Relaxed structures: F-43m BeTe(110) on I4/mmm Ca4Bi2O(001)

6 cells of BeTe(110) on 6 of Ca4Bi2O(001), with [1-1-1] along [010]; the film is strained by +2.5% and −3.4% in the plane and +0.3% along its normal. The learned potential PET-MAD placed the film on the substrate, for up to three pairs of terminations. DFT then relaxed up to 6 Å on each side of the interface, with the rest of the substrate held and the rest of the film rigid, and the same atoms of each slab alone.

The interface (60 Be, 36 Bi, 72 Ca, 18 O and 60 Te atoms), relaxed in r2SCAN+rVV10:
246
Lattice="9.4436 0 0 0 14.1655 0 0 0 57.6" pbc="T T F"
Ca 4.719 0 7.242
Ca 9.441 0 7.242
Ca 4.719 4.722 7.242
Ca 9.441 4.722 7.242
Ca 4.719 9.444 7.242
Ca 9.441 9.444 7.242
Bi 2.355 2.361 7.385
Bi 7.077 2.361 7.385
Bi 2.355 7.083 7.385
Bi 7.077 7.083 7.385
Bi 2.355 11.805 7.385
Bi 7.077 11.805 7.385
O 4.721 4.72 9.703
O 9.442 4.72 9.703
O 4.721 9.442 9.703
O 9.442 9.442 9.703
O 4.721 14.164 9.703
O 9.442 14.164 9.703
Ca 2.358 -0.001 9.767
Ca 7.08 -0.001 9.767
Ca 0 2.36 9.768
Ca 4.721 2.36 9.768
Ca 2.358 4.721 9.767
Ca 7.08 4.721 9.767
Ca 0 7.082 9.768
Ca 4.721 7.082 9.768
Ca 2.358 9.443 9.767
Ca 7.08 9.443 9.767
Ca 0 11.803 9.768
Ca 4.721 11.803 9.768
Bi 2.361 2.361 12.086
Bi 7.083 2.361 12.086
Bi 2.361 7.083 12.086
Bi 7.083 7.083 12.086
Bi 2.361 11.805 12.086
Bi 7.083 11.805 12.086
Ca 0 0 12.457
Ca 4.722 0 12.457
Ca 0 4.722 12.457
Ca 4.722 4.722 12.457
Ca 0 9.444 12.457
Ca 4.722 9.444 12.457
Ca 2.361 2.361 15.315
Ca 7.083 2.361 15.315
Ca 2.361 7.083 15.315
Ca 7.083 7.083 15.315
Ca 2.361 11.805 15.315
Ca 7.083 11.805 15.315
Bi 0 0 15.687
Bi 4.722 0 15.687
Bi 0 4.722 15.687
Bi 4.722 4.722 15.687
Bi 0 9.444 15.687
Bi 4.722 9.444 15.687
Ca 2.361 0 18.003
Ca 7.083 0 18.003
Ca 0 2.361 18.003
O 2.361 2.361 18.003
Ca 4.722 2.361 18.003
O 7.083 2.361 18.003
Ca 2.361 4.722 18.003
Ca 7.083 4.722 18.003
Ca 0 7.083 18.003
O 2.361 7.083 18.003
Ca 4.722 7.083 18.003
O 7.083 7.083 18.003
Ca 2.361 9.444 18.003
Ca 7.083 9.444 18.003
Ca 0 11.805 18.003
O 2.361 11.805 18.003
Ca 4.722 11.805 18.003
O 7.083 11.805 18.003
Bi 0 0 20.319
Bi 4.722 0 20.319
Bi 0 4.722 20.319
Bi 4.722 4.722 20.319
Bi 0 9.444 20.319
Bi 4.722 9.444 20.319
Ca 2.361 2.361 20.69
Ca 7.083 2.361 20.69
Ca 2.361 7.083 20.69
Ca 7.083 7.083 20.69
Ca 2.361 11.805 20.69
Ca 7.083 11.805 20.69
Ca 0 0 23.548
Ca 4.722 0 23.548
Ca 0 4.722 23.548
Ca 4.722 4.722 23.548
Ca 0 9.444 23.548
Ca 4.722 9.444 23.548
Bi 2.361 2.361 23.92
Bi 7.083 2.361 23.92
Bi 2.361 7.083 23.92
Bi 7.083 7.083 23.92
Bi 2.361 11.805 23.92
Bi 7.083 11.805 23.92
O 4.723 4.72 26.033
Ca 2.358 0.004 26.245
Ca 9.44 2.364 26.242
Ca 7.088 9.43 26.238
O 9.429 0.012 26.318
Ca 4.722 2.387 26.259
Ca 2.405 4.715 26.253
Ca 7.042 4.726 26.258
Ca 0.001 7.078 26.256
Ca 4.729 7.054 26.254
O 0.018 9.423 26.32
Ca 2.362 9.438 26.274
O 4.713 9.438 26.327
Ca 0.005 11.796 26.256
Ca 4.718 11.797 26.25
O 4.729 14.162 26.342
Ca 7.081 14.164 26.256
O 0.003 4.721 26.361
Bi 7.105 11.767 28.546
Bi 2.368 2.356 28.552
Bi 7.073 7.085 28.57
Bi 2.334 11.828 28.604
Bi 7.042 2.38 28.684
Bi 2.42 7.045 28.697
Ca 0.007 0.026 28.811
Ca 9.438 4.707 28.755
Ca 4.723 9.459 28.808
Ca 4.737 14.132 28.792
Ca 9.426 9.413 28.865
Ca 4.729 4.712 29.227
Te 0.373 0.709 32.107
Te 3.551 3.104 32.146
Te 6.649 5.403 32.135
Te 0.338 7.853 32.109
Te 3.562 10.118 32.084
Te 6.616 12.588 32.184
Be 2.67 7.948 32.491
Be 2.647 0.958 32.643
Be 5.832 3.252 32.677
Be 8.895 5.741 32.715
Be 5.793 10.432 32.732
Be 8.892 12.773 32.712
Be 9.132 1.849 34.192
Te 0.45 4.205 34.236
Be 2.871 4.215 34.222
Te 3.578 6.557 34.22
Be 5.975 6.555 34.204
Be 9.137 8.92 34.216
Te 0.45 11.264 34.24
Be 2.858 11.278 34.164
Te 3.587 13.639 34.248
Te 6.748 1.81 34.293
Te 6.743 8.906 34.269
Be 5.993 13.641 34.273
Te 0.438 0.672 36.225
Te 3.586 3.025 36.242
Te 6.73 5.392 36.235
Te 0.443 7.748 36.236
Be 2.843 7.759 36.239
Te 3.583 10.114 36.22
Be 2.834 0.674 36.256
Be 5.989 3.044 36.264
Be 9.134 5.4 36.257
Be 5.983 10.114 36.263
Te 6.741 12.458 36.265
Be 9.145 12.478 36.251
Te 6.736 1.842 38.239
Be 9.138 1.851 38.241
Te 0.441 4.202 38.239
Be 2.842 4.212 38.241
Te 3.588 6.563 38.239
Be 5.99 6.572 38.241
Te 6.736 8.924 38.239
Be 9.138 8.933 38.241
Te 0.441 11.285 38.239
Be 2.842 11.294 38.241
Te 3.588 13.646 38.239
Be 5.99 13.655 38.241
Te 0.441 0.661 40.241
Be 2.842 0.67 40.242
Te 3.588 3.022 40.241
Be 5.99 3.031 40.242
Te 6.736 5.383 40.241
Be 9.138 5.392 40.242
Te 0.441 7.744 40.241
Be 2.842 7.753 40.242
Te 3.588 10.105 40.241
Be 5.99 10.114 40.242
Te 6.736 12.466 40.241
Be 9.138 12.475 40.242
Te 6.736 1.842 42.242
Be 9.138 1.851 42.244
Te 0.441 4.202 42.242
Be 2.842 4.212 42.244
Te 3.588 6.563 42.242
Be 5.99 6.572 42.244
Te 6.736 8.924 42.242
Be 9.138 8.933 42.244
Te 0.441 11.285 42.242
Be 2.842 11.294 42.244
Te 3.588 13.646 42.242
Be 5.99 13.655 42.244
Te 0.441 0.661 44.244
Be 2.842 0.67 44.245
Te 3.588 3.022 44.244
Be 5.99 3.031 44.245
Te 6.736 5.383 44.244
Be 9.138 5.392 44.245
Te 0.441 7.744 44.244
Be 2.842 7.753 44.245
Te 3.588 10.105 44.244
Be 5.99 10.114 44.245
Te 6.736 12.466 44.244
Be 9.138 12.475 44.245
Te 6.731 1.851 46.243
Be 9.131 1.864 46.218
Te 0.435 4.212 46.243
Be 2.836 4.225 46.218
Te 3.583 6.573 46.243
Be 5.984 6.586 46.218
Te 6.731 8.934 46.243
Be 9.131 8.947 46.218
Te 0.435 11.295 46.243
Be 2.836 11.308 46.218
Te 3.583 13.655 46.243
Be 5.984 13.668 46.218
Te 0.441 0.658 48.21
Te 3.589 3.019 48.21
Te 6.736 5.38 48.21
Te 0.441 7.74 48.21
Te 3.589 10.101 48.21
Te 6.736 12.462 48.21
Be 2.848 0.663 48.295
Be 5.995 3.024 48.295
Be 9.143 5.385 48.295
Be 2.848 7.745 48.295
Be 5.995 10.106 48.295
Be 9.143 12.467 48.295
Be 8.886 2.191 49.729
Be 2.591 4.552 49.729
Be 5.739 6.913 49.729
Be 8.886 9.274 49.729
Be 2.591 11.635 49.729
Be 5.739 13.995 49.729
Te 6.651 1.918 50.379
Te 0.355 4.279 50.379
Te 3.503 6.639 50.379
Te 6.651 9 50.379
Te 0.355 11.361 50.379
Te 3.503 13.722 50.379

The strained slab of F-43m BeTe(110) alone (60 Be and 60 Te atoms), relaxed in r2SCAN+rVV10:
120
Lattice="9.4436 0 0 0 14.1655 0 0 0 32" pbc="T T F"
Te 0.354 0.736 6.867
Te 3.502 3.097 6.866
Te 6.649 5.457 6.863
Te 0.355 7.82 6.863
Te 3.504 10.18 6.864
Te 6.649 12.541 6.865
Be 2.591 1.008 7.516
Be 5.739 3.368 7.512
Be 8.885 5.732 7.512
Be 2.591 8.092 7.513
Be 5.74 10.452 7.514
Be 8.886 12.813 7.517
Be 9.143 1.845 8.949
Be 2.846 4.205 8.949
Be 5.994 6.565 8.946
Be 9.145 8.924 8.947
Be 2.848 11.286 8.948
Be 5.996 13.649 8.948
Te 6.738 1.839 9.03
Te 0.44 4.202 9.03
Te 3.588 6.561 9.03
Te 6.739 8.92 9.031
Te 0.442 11.28 9.033
Te 3.589 13.643 9.031
Te 0.434 0.666 10.997
Be 2.836 0.679 11.024
Te 3.584 3.027 10.996
Be 5.986 3.039 11.024
Te 6.731 5.388 10.995
Be 9.133 5.4 11.024
Te 0.437 7.749 10.999
Be 2.838 7.763 11.024
Te 3.585 10.111 10.998
Be 5.987 10.123 11.024
Te 6.732 12.472 10.999
Be 9.133 12.483 11.025
Te 6.737 1.838 12.998
Be 9.139 1.847 12.999
Te 0.441 4.199 12.998
Be 2.843 4.208 12.999
Te 3.589 6.56 12.998
Be 5.991 6.569 12.999
Te 6.737 8.921 12.998
Be 9.139 8.93 12.999
Te 0.441 11.282 12.998
Be 2.843 11.291 12.999
Te 3.589 13.643 12.998
Be 5.991 13.652 12.999
Te 0.441 0.658 14.999
Be 2.843 0.667 15.001
Te 3.589 3.019 14.999
Be 5.991 3.028 15.001
Te 6.737 5.38 14.999
Be 9.139 5.389 15.001
Te 0.441 7.74 14.999
Be 2.843 7.75 15.001
Te 3.589 10.101 14.999
Be 5.991 10.11 15.001
Te 6.737 12.462 14.999
Be 9.139 12.471 15.001
Te 6.737 1.838 17.001
Be 9.139 1.847 17.002
Te 0.441 4.199 17.001
Be 2.843 4.208 17.002
Te 3.589 6.56 17.001
Be 5.991 6.569 17.002
Te 6.737 8.921 17.001
Be 9.139 8.93 17.002
Te 0.441 11.282 17.001
Be 2.843 11.291 17.002
Te 3.589 13.643 17.001
Be 5.991 13.652 17.002
Te 0.441 0.658 19.003
Be 2.843 0.667 19.004
Te 3.589 3.019 19.003
Be 5.991 3.028 19.004
Te 6.737 5.38 19.003
Be 9.139 5.389 19.004
Te 0.441 7.74 19.003
Be 2.843 7.75 19.004
Te 3.589 10.101 19.003
Be 5.991 10.11 19.004
Te 6.737 12.462 19.003
Be 9.139 12.471 19.004
Te 6.732 1.847 21.001
Be 9.132 1.861 20.977
Te 0.436 4.208 21.001
Be 2.836 4.221 20.977
Te 3.584 6.569 21.001
Be 5.984 6.582 20.977
Te 6.732 8.93 21.001
Be 9.132 8.943 20.977
Te 0.436 11.291 21.001
Be 2.836 11.304 20.977
Te 3.584 13.652 21.001
Be 5.984 13.665 20.977
Te 0.441 0.654 22.969
Te 3.589 3.015 22.969
Te 6.737 5.376 22.969
Te 0.441 7.737 22.969
Te 3.589 10.098 22.969
Te 6.737 12.459 22.969
Be 2.848 0.659 23.053
Be 5.996 3.02 23.053
Be 9.144 5.381 23.053
Be 2.848 7.742 23.053
Be 5.996 10.103 23.053
Be 9.144 12.464 23.053
Be 8.887 2.188 24.488
Be 2.592 4.548 24.488
Be 5.739 6.909 24.488
Be 8.887 9.27 24.488
Be 2.592 11.631 24.488
Be 5.739 13.992 24.488
Te 6.652 1.914 25.137
Te 0.356 4.275 25.137
Te 3.504 6.636 25.137
Te 6.652 8.997 25.137
Te 0.356 11.358 25.137
Te 3.504 13.719 25.137
